Relaxed crystal structures

DyAgSb2 (P4/nmm), relaxed in r2SCAN:
{"group": "P4/nmm", "origin": 2, "cell": {"a": 4.283, "c": 10.669}, "sites": [["Dy", "2c", 0.25, 0.25, 0.2325], ["Ag", "2b", 0.75, 0.25, 0.5], ["Sb", "2a", 0.75, 0.25, 0], ["Sb", "2c", 0.25, 0.25, 0.6814]]}

DyCuSb2 (P4/nmm), relaxed in r2SCAN:
{"group": "P4/nmm", "origin": 2, "cell": {"a": 4.265, "c": 9.985}, "sites": [["Dy", "2c", 0.25, 0.25, 0.2471], ["Cu", "2b", 0.75, 0.25, 0.5], ["Sb", "2a", 0.75, 0.25, 0], ["Sb", "2c", 0.25, 0.25, 0.6578]]}

DyCuGe2 (Cmcm), relaxed in r2SCAN:
{"group": "Cmcm", "cell": {"a": 4.077, "b": 17.03, "c": 4.195}, "sites": [["Dy", "4c", 0, 0.1035, 0.25], ["Cu", "4c", 0, 0.327, 0.25], ["Ge", "4c", 0, 0.4624, 0.25], ["Ge", "4c", 0, 0.7485, 0.25]]}

LiDySb2 (P4/nmm), relaxed in r2SCAN:
{"group": "P4/nmm", "origin": 2, "cell": {"a": 4.229, "c": 10.919}, "sites": [["Dy", "2c", 0.25, 0.25, 0.2303], ["Li", "2b", 0.75, 0.25, 0.5], ["Sb", "2a", 0.75, 0.25, 0], ["Sb", "2c", 0.25, 0.25, 0.6683]]}

DyZnSb2 (P4/nmm), relaxed in r2SCAN:
{"group": "P4/nmm", "origin": 2, "cell": {"a": 4.413, "c": 10.041}, "sites": [["Dy", "2c", 0.25, 0.25, 0.2253], ["Zn", "2b", 0.75, 0.25, 0.5], ["Sb", "2a", 0.75, 0.25, 0], ["Sb", "2c", 0.25, 0.25, 0.6661]]}

Dy2ZnSb4 (P-4m2), relaxed in r2SCAN:
{"group": "P-4m2", "cell": {"a": 4.29, "c": 9.952}, "sites": [["Dy", "2g", 0, 0.5, 0.2464], ["Zn", "1d", 0, 0, 0.5], ["Sb", "1a", 0, 0, 0], ["Sb", "1b", 0.5, 0.5, 0], ["Sb", "2g", 0, 0.5, 0.6569]]}

DyGaSb2 (Cmcm), relaxed in r2SCAN:
{"group": "Cmcm", "cell": {"a": 4.176, "b": 22.885, "c": 4.387}, "sites": [["Dy", "4c", 0, 0.143, 0.25], ["Ga", "4c", 0, 0.9759, 0.25], ["Sb", "4c", 0, 0.4002, 0.25], ["Sb", "4c", 0, 0.7517, 0.25]]}
